Relaxed structures from a DFT study of CH3CH(CH3)NH2 adsorbed on Si-terminated CoSi2(111)

They can include metastable forms and reference structures, such as a clean host or a free molecule. Learned potentials proposed many of the starting structures, and made any amorphous part.

A slab (C3Co36H9NSi72), relaxed in rev-vdW-DF2 with the first 54 atoms held:
121
Lattice="11.3475 0 0 -5.6737 9.8272 0 0 0 27.5" pbc="T T F"
Si 0 2.184 6
Si 3.783 2.184 6
Si 7.565 2.184 6
Si -1.891 5.46 6
Si 1.891 5.46 6
Si 5.674 5.46 6
Si -3.782 8.735 6
Si 0 8.735 6
Si 3.783 8.735 6
Co 1.891 1.092 6.772
Co 5.674 1.092 6.772
Co 9.456 1.092 6.772
Co 0 4.368 6.772
Co 3.783 4.368 6.772
Co 7.565 4.368 6.772
Co -1.891 7.643 6.772
Co 1.891 7.643 6.772
Co 5.674 7.643 6.772
Si 0 0 7.544
Si 3.783 0 7.544
Si 7.565 0 7.544
Si -1.891 3.276 7.544
Si 1.891 3.276 7.544
Si 5.674 3.276 7.544
Si -3.783 6.552 7.544
Si 0 6.552 7.544
Si 3.783 6.552 7.544
Si 1.891 1.092 9.088
Si 5.674 1.092 9.088
Si 9.456 1.092 9.088
Si 0 4.368 9.088
Si 3.783 4.368 9.088
Si 7.565 4.368 9.088
Si -1.891 7.643 9.088
Si 1.891 7.643 9.088
Si 5.674 7.643 9.088
Co 0 0 9.861
Co 3.783 0 9.861
Co 7.565 0 9.861
Co -1.891 3.276 9.861
Co 1.891 3.276 9.861
Co 5.674 3.276 9.861
Co -3.783 6.552 9.861
Co 0 6.552 9.861
Co 3.783 6.552 9.861
Si 0 2.184 10.633
Si 3.783 2.184 10.633
Si 7.565 2.184 10.633
Si -1.891 5.46 10.633
Si 1.891 5.46 10.633
Si 5.674 5.46 10.633
Si -3.782 8.735 10.633
Si 0 8.735 10.633
Si 3.783 8.735 10.633
Si -1.858 3.258 12.193
Si 1.923 3.257 12.192
Si 5.705 3.256 12.183
Si -3.748 6.532 12.193
Si 0.036 6.533 12.189
Si 3.816 6.534 12.192
Si -5.64 9.808 12.196
Si -1.858 9.805 12.193
Si 1.924 9.807 12.193
Co 0.028 2.167 12.945
Co 3.809 2.163 12.94
Co 7.596 2.165 12.941
Co -1.854 5.446 12.931
Co 1.919 5.445 12.932
Co 5.704 5.444 12.941
Co -3.753 8.716 12.946
Co 0.031 8.713 12.933
Co 3.813 8.719 12.946
Si 1.913 1.076 13.714
Si 5.699 1.079 13.695
Si 9.481 1.077 13.717
Si 0.027 4.355 13.714
Si 3.809 4.352 13.694
Si 7.591 4.354 13.686
Si -1.864 7.629 13.716
Si 1.916 7.628 13.717
Si 5.698 7.629 13.717
Si 1.913 5.449 15.247
Si -1.852 5.453 15.244
Si 0.027 8.715 15.246
Si 0.023 2.171 15.264
Si 3.796 2.163 15.26
Si 7.594 2.168 15.264
Si 5.699 5.449 15.264
Si -3.756 8.717 15.266
Si 3.806 8.719 15.266
Co 1.908 1.075 16.022
Co 5.693 1.079 15.985
Co 9.478 1.078 16.026
Co 0.026 4.357 16.02
Co 3.804 4.351 15.984
Co 7.6 4.362 15.969
Co -1.863 7.63 16.023
Co 1.913 7.629 16.023
Co 5.696 7.63 16.026
Si -1.876 3.277 16.68
Si 1.913 3.271 16.681
Si 5.698 3.267 16.669
Si -3.758 6.532 16.68
Si 0.02 6.541 16.702
Si 3.796 6.529 16.686
Si -5.658 9.816 16.699
Si -1.866 9.818 16.679
Si 1.896 9.818 16.683
N 5.849 3.361 18.627
H 4.033 2.302 18.668
H 6.764 2.946 18.858
H 5.924 4.364 18.852
C 4.734 2.703 19.42
H 5.822 0.832 19.579
H 3.641 4.568 19.616
C 5.303 1.55 20.232
C 4.017 3.753 20.254
H 4.487 1.013 20.737
H 3.154 3.3 20.761
H 6.004 1.912 21.001
H 4.685 4.176 21.023

A slab (C3Co36H9NSi72), relaxed in rev-vdW-DF2 with the first 54 atoms held:
121
Lattice="11.3475 0 0 -5.6737 9.8272 0 0 0 27.5" pbc="T T F"
Si 0 2.184 6
Si 3.783 2.184 6
Si 7.565 2.184 6
Si -1.891 5.46 6
Si 1.891 5.46 6
Si 5.674 5.46 6
Si -3.782 8.735 6
Si 0 8.735 6
Si 3.783 8.735 6
Co 1.891 1.092 6.772
Co 5.674 1.092 6.772
Co 9.456 1.092 6.772
Co 0 4.368 6.772
Co 3.783 4.368 6.772
Co 7.565 4.368 6.772
Co -1.891 7.643 6.772
Co 1.891 7.643 6.772
Co 5.674 7.643 6.772
Si 0 0 7.544
Si 3.783 0 7.544
Si 7.565 0 7.544
Si -1.891 3.276 7.544
Si 1.891 3.276 7.544
Si 5.674 3.276 7.544
Si -3.783 6.552 7.544
Si 0 6.552 7.544
Si 3.783 6.552 7.544
Si 1.891 1.092 9.088
Si 5.674 1.092 9.088
Si 9.456 1.092 9.088
Si 0 4.368 9.088
Si 3.783 4.368 9.088
Si 7.565 4.368 9.088
Si -1.891 7.643 9.088
Si 1.891 7.643 9.088
Si 5.674 7.643 9.088
Co 0 0 9.861
Co 3.783 0 9.861
Co 7.565 0 9.861
Co -1.891 3.276 9.861
Co 1.891 3.276 9.861
Co 5.674 3.276 9.861
Co -3.783 6.552 9.861
Co 0 6.552 9.861
Co 3.783 6.552 9.861
Si 0 2.184 10.633
Si 3.783 2.184 10.633
Si 7.565 2.184 10.633
Si -1.891 5.46 10.633
Si 1.891 5.46 10.633
Si 5.674 5.46 10.633
Si -3.782 8.735 10.633
Si 0 8.735 10.633
Si 3.783 8.735 10.633
Si -1.857 3.256 12.193
Si 1.927 3.257 12.189
Si 5.707 3.258 12.192
Si -3.75 6.532 12.195
Si 0.033 6.529 12.193
Si 3.815 6.531 12.193
Si -5.641 9.809 12.193
Si -1.86 9.808 12.192
Si 1.922 9.808 12.183
Co 0.037 2.17 12.931
Co 3.81 2.169 12.932
Co 7.595 2.169 12.941
Co -1.862 5.441 12.946
Co 1.922 5.437 12.933
Co 5.704 5.443 12.946
Co -3.755 8.718 12.945
Co 0.026 8.715 12.94
Co 3.813 8.716 12.941
Si 1.917 1.079 13.714
Si 5.699 1.076 13.694
Si 9.482 1.078 13.687
Si 0.026 4.353 13.716
Si 3.807 4.352 13.717
Si 7.588 4.354 13.717
Si -1.87 7.628 13.714
Si 1.916 7.63 13.694
Si 5.698 7.629 13.717
Si 0.038 2.177 15.244
Si 3.803 2.173 15.247
Si 1.917 5.438 15.246
Si 7.59 2.174 15.264
Si -1.866 5.441 15.266
Si 5.696 5.444 15.266
Si -3.761 8.722 15.264
Si 0.013 8.714 15.26
Si 3.81 8.72 15.264
Co 1.916 1.081 16.02
Co 5.695 1.075 15.984
Co 9.489 1.086 15.97
Co 0.027 4.354 16.023
Co 3.804 4.353 16.023
Co 7.586 4.355 16.025
Co -1.875 7.626 16.022
Co 1.909 7.629 15.983
Co 5.695 7.629 16.026
Si 0.014 0.002 16.68
Si -1.868 3.256 16.681
Si 1.91 3.265 16.702
Si 5.687 3.254 16.686
Si -3.768 6.54 16.699
Si 0.025 6.541 16.678
Si 3.786 6.542 16.683
Si -1.871 9.822 16.68
Si 1.914 9.818 16.669
N 7.746 0.054 18.628
H 0.251 8.83 18.658
H 2.974 9.431 18.844
H 7.856 1.049 18.873
C 0.94 9.244 19.414
H 5.531 1.293 19.55
H 2.012 7.37 19.632
C 5.887 0.488 20.211
C 1.488 8.106 20.26
H 5.009 0.051 20.707
H 0.661 7.586 20.765
H 6.54 0.92 20.987
H 2.18 8.48 21.032

A slab (C3Co36H9NSi72), relaxed in rev-vdW-DF2 with the first 54 atoms held:
121
Lattice="11.3475 0 0 -5.6737 9.8272 0 0 0 27.5" pbc="T T F"
Si 0 2.184 6
Si 3.783 2.184 6
Si 7.565 2.184 6
Si -1.891 5.46 6
Si 1.891 5.46 6
Si 5.674 5.46 6
Si -3.782 8.735 6
Si 0 8.735 6
Si 3.783 8.735 6
Co 1.891 1.092 6.772
Co 5.674 1.092 6.772
Co 9.456 1.092 6.772
Co 0 4.368 6.772
Co 3.783 4.368 6.772
Co 7.565 4.368 6.772
Co -1.891 7.643 6.772
Co 1.891 7.643 6.772
Co 5.674 7.643 6.772
Si 0 0 7.544
Si 3.783 0 7.544
Si 7.565 0 7.544
Si -1.891 3.276 7.544
Si 1.891 3.276 7.544
Si 5.674 3.276 7.544
Si -3.783 6.552 7.544
Si 0 6.552 7.544
Si 3.783 6.552 7.544
Si 1.891 1.092 9.088
Si 5.674 1.092 9.088
Si 9.456 1.092 9.088
Si 0 4.368 9.088
Si 3.783 4.368 9.088
Si 7.565 4.368 9.088
Si -1.891 7.643 9.088
Si 1.891 7.643 9.088
Si 5.674 7.643 9.088
Co 0 0 9.861
Co 3.783 0 9.861
Co 7.565 0 9.861
Co -1.891 3.276 9.861
Co 1.891 3.276 9.861
Co 5.674 3.276 9.861
Co -3.783 6.552 9.861
Co 0 6.552 9.861
Co 3.783 6.552 9.861
Si 0 2.184 10.633
Si 3.783 2.184 10.633
Si 7.565 2.184 10.633
Si -1.891 5.46 10.633
Si 1.891 5.46 10.633
Si 5.674 5.46 10.633
Si -3.782 8.735 10.633
Si 0 8.735 10.633
Si 3.783 8.735 10.633
Si -1.859 3.256 12.193
Si 1.924 3.257 12.196
Si 5.708 3.256 12.193
Si -3.751 6.534 12.183
Si 0.034 6.533 12.193
Si 3.814 6.532 12.192
Si -5.642 9.81 12.192
Si -1.856 9.809 12.193
Si 1.925 9.806 12.189
Co 0.029 2.169 12.945
Co 3.813 2.168 12.945
Co 7.595 2.159 12.931
Co -1.86 5.442 12.941
Co 1.92 5.442 12.946
Co 5.701 5.441 12.941
Co -3.752 8.723 12.94
Co 0.035 8.72 12.933
Co 3.809 8.719 12.933
Si 1.915 1.081 13.714
Si 5.699 1.076 13.715
Si 9.48 1.076 13.714
Si 0.024 4.354 13.717
Si 3.806 4.354 13.716
Si 7.59 4.353 13.687
Si -1.867 7.629 13.693
Si 1.917 7.63 13.716
Si 5.7 7.628 13.695
Si 7.59 2.155 15.244
Si 0.032 8.724 15.246
Si 3.803 8.722 15.248
Si 0.022 2.172 15.264
Si 3.811 2.17 15.265
Si -1.865 5.444 15.264
Si 1.915 5.448 15.265
Si 5.693 5.442 15.264
Si -3.758 8.734 15.26
Co 1.914 1.087 16.022
Co 5.699 1.075 16.023
Co 9.478 1.075 16.02
Co 7.586 4.342 15.971
Co 0.021 4.357 16.027
Co 3.803 4.355 16.024
Co -1.869 7.636 15.981
Co 1.915 7.632 16.023
Co 5.699 7.632 15.986
Si 1.907 3.268 16.699
Si 5.701 3.265 16.681
Si 9.461 3.263 16.68
Si -3.764 6.535 16.67
Si 3.807 6.549 16.684
Si 0.01 6.554 16.683
Si -5.659 9.811 16.68
Si -1.87 9.811 16.679
Si 1.91 9.816 16.702
N 7.665 6.367 18.628
H -3.726 8.468 18.67
H -2.793 5.877 18.809
H 6.916 5.714 18.903
H 5.416 7.6 19.446
C -3.762 7.659 19.42
H -1.617 7.724 19.75
C 6.253 7.717 20.151
C -2.551 7.777 20.332
H 6.141 8.693 20.644
H -2.568 8.747 20.849
H 6.189 6.932 20.923
H -2.546 6.982 21.095

A slab (C3Co36H9NSi72), relaxed in rev-vdW-DF2 with the first 54 atoms held:
121
Lattice="11.3475 0 0 -5.6737 9.8272 0 0 0 27.5" pbc="T T F"
Si 0 2.184 6
Si 3.783 2.184 6
Si 7.565 2.184 6
Si -1.891 5.46 6
Si 1.891 5.46 6
Si 5.674 5.46 6
Si -3.782 8.735 6
Si 0 8.735 6
Si 3.783 8.735 6
Co 1.891 1.092 6.772
Co 5.674 1.092 6.772
Co 9.456 1.092 6.772
Co 0 4.368 6.772
Co 3.783 4.368 6.772
Co 7.565 4.368 6.772
Co -1.891 7.643 6.772
Co 1.891 7.643 6.772
Co 5.674 7.643 6.772
Si 0 0 7.544
Si 3.783 0 7.544
Si 7.565 0 7.544
Si -1.891 3.276 7.544
Si 1.891 3.276 7.544
Si 5.674 3.276 7.544
Si -3.783 6.552 7.544
Si 0 6.552 7.544
Si 3.783 6.552 7.544
Si 1.891 1.092 9.088
Si 5.674 1.092 9.088
Si 9.456 1.092 9.088
Si 0 4.368 9.088
Si 3.783 4.368 9.088
Si 7.565 4.368 9.088
Si -1.891 7.643 9.088
Si 1.891 7.643 9.088
Si 5.674 7.643 9.088
Co 0 0 9.861
Co 3.783 0 9.861
Co 7.565 0 9.861
Co -1.891 3.276 9.861
Co 1.891 3.276 9.861
Co 5.674 3.276 9.861
Co -3.783 6.552 9.861
Co 0 6.552 9.861
Co 3.783 6.552 9.861
Si 0 2.184 10.633
Si 3.783 2.184 10.633
Si 7.565 2.184 10.633
Si -1.891 5.46 10.633
Si 1.891 5.46 10.633
Si 5.674 5.46 10.633
Si -3.782 8.735 10.633
Si 0 8.735 10.633
Si 3.783 8.735 10.633
Si -1.86 3.257 12.192
Si 1.923 3.257 12.193
Si 5.704 3.255 12.184
Si -3.749 6.531 12.192
Si 0.037 6.535 12.19
Si 3.816 6.534 12.193
Si -5.641 9.808 12.195
Si -1.858 9.806 12.193
Si 1.924 9.807 12.193
Co 0.027 2.167 12.943
Co 3.81 2.163 12.94
Co 7.594 2.163 12.941
Co -1.854 5.446 12.931
Co 1.92 5.445 12.934
Co 5.702 5.443 12.942
Co -3.753 8.715 12.943
Co 0.032 8.716 12.934
Co 3.813 8.719 12.945
Si 1.913 1.076 13.711
Si 5.698 1.08 13.705
Si 9.48 1.078 13.716
Si 0.028 4.355 13.713
Si 3.809 4.351 13.701
Si 7.59 4.353 13.684
Si -1.864 7.63 13.712
Si 1.916 7.629 13.717
Si 5.697 7.628 13.715
Si 1.914 5.449 15.248
Si -1.851 5.454 15.243
Si 0.028 8.723 15.248
Si 0.022 2.17 15.261
Si 3.794 2.164 15.259
Si 7.59 2.17 15.266
Si 5.699 5.443 15.267
Si -3.758 8.717 15.262
Si 3.806 8.72 15.264
Co 1.906 1.074 16.016
Co 5.691 1.087 16.002
Co 9.477 1.076 16.024
Co 0.027 4.358 16.018
Co 3.803 4.35 15.996
Co 7.602 4.36 15.964
Co -1.861 7.632 16.017
Co 1.913 7.632 16.023
Co 5.695 7.628 16.022
Si -1.874 3.276 16.676
Si 1.91 3.268 16.681
Si 5.687 3.269 16.701
Si -3.755 6.535 16.674
Si 0.02 6.542 16.698
Si 3.795 6.534 16.685
Si -5.657 9.815 16.697
Si -1.869 9.816 16.676
Si 1.895 9.82 16.692
N 5.998 3.508 18.659
H 6.619 4.334 18.666
H 3.774 1.957 18.875
H 6.578 2.71 18.961
H 4.165 4.4 19.07
C 4.842 3.709 19.601
C 4.136 2.382 19.822
H 4.81 1.649 20.296
H 3.269 2.527 20.48
H 5.834 5.314 20.692
C 5.334 4.354 20.89
H 6.039 3.694 21.422
H 4.484 4.548 21.558
